Relaxed surfaces of ZrSi2O6 (C2/c)

Miller indices refer to the conventional cell with roughly a = 9.9 Å, b = 9.2 Å, c = 5.4 Å, beta = 109.3°. A slab's termination, or an adsorbate's site, needn't be the most stable one. Unless it was free, the lattice is the bulk crystal's, which may come from another functional.

A (110) slab (24 O, 8 Si and 4 Zr atoms), relaxed in r2SCAN:
36
Lattice="5.3733 0 0 1.6283 6.5594 0 0 0 27.3484" pbc="T T F"
O 3.096 0.877 7.349
O 3.456 3.741 7.553
Zr 3.909 5.692 8.039
Si 3.222 2.263 8.235
O 2.263 6.544 8.576
O 1.811 2.313 9.084
O 4.509 2.081 9.233
Si 0.55 1.353 9.487
O 4.759 5.644 9.767
O 0.692 0.92 11.047
Si 4.715 4.993 11.245
O 3.342 4.14 11.352
O 6.04 4.09 11.405
Si 2.029 4.019 12.287
O 4.658 6.128 12.438
Zr 1.345 0.765 12.878
O 2.058 2.608 13.057
O 1.98 5.342 13.275
O 5.021 1.217 14.073
O 4.943 3.951 14.291
Zr 5.657 5.795 14.47
O 2.343 0.432 14.91
Si 4.973 2.54 15.062
O 0.962 2.47 15.943
O 3.66 2.419 15.997
Si 2.287 1.566 16.104
O 6.31 5.639 16.302
O 2.242 0.915 17.581
Si 6.452 5.207 17.862
O 2.493 4.479 18.115
O 5.19 4.247 18.264
O 4.739 0.015 18.772
Si 3.78 4.297 19.114
Zr 3.093 0.867 19.309
O 3.546 2.818 19.795
O 3.906 5.682 20

A (11-1) slab (36 O, 12 Si and 6 Zr atoms), relaxed in r2SCAN:
54
Lattice="6.7585 0 0 -0.8006 7.5107 0 0 0 28.2497" pbc="T T F"
O 1.059 2.477 7.64
O 2.493 5.952 8.218
O 3.621 3.436 8.738
Zr 1.787 4.084 8.667
Si 0.456 1.492 8.754
O -0.117 7.418 8.822
O 5.627 1.746 8.98
O 6.219 4.286 9.148
Si 5.024 3.169 9.447
Si 2.72 6.449 9.762
O 1.235 2.166 10.129
Zr -0.564 6.058 10.225
O 3.164 0.431 10.325
O 4.239 6.177 10.256
O 1.608 5.366 10.383
O 4.717 3.182 11.042
Si 1.989 1.147 11.185
O 0.153 7.477 11.659
O -0.509 4.968 12.134
O 2.462 1.938 12.509
Si 5.252 3.707 12.466
O 5.98 2.502 13.235
O 4.086 4.305 13.423
O 2.239 6.174 13.5
Zr 0.277 6.303 13.55
O 4.843 6.806 13.838
Si 2.309 1.811 14.136
Si 3.649 5.7 14.114
O 1.115 0.705 14.412
Zr 5.68 1.208 14.7
O 3.719 1.336 14.75
O 1.872 3.205 14.826
O -0.022 5.008 15.014
O 3.495 5.573 15.741
Si 0.706 3.804 15.784
O 6.467 2.543 16.115
O 5.805 0.034 16.59
Si 3.969 6.363 17.064
O 1.241 4.329 17.208
O 4.35 2.144 17.867
O 2.794 7.08 17.925
O 1.719 1.334 17.993
Zr 6.522 1.453 18.025
O 4.723 5.345 18.121
Si 3.238 1.062 18.487
Si 0.934 4.342 18.803
O -0.261 3.225 19.101
O 0.33 5.765 19.27
O 6.075 0.093 19.428
O 2.337 4.075 19.512
Si 5.502 6.019 19.496
Zr 4.171 3.427 19.582
O 3.465 1.558 20.032
O 4.899 5.034 20.61
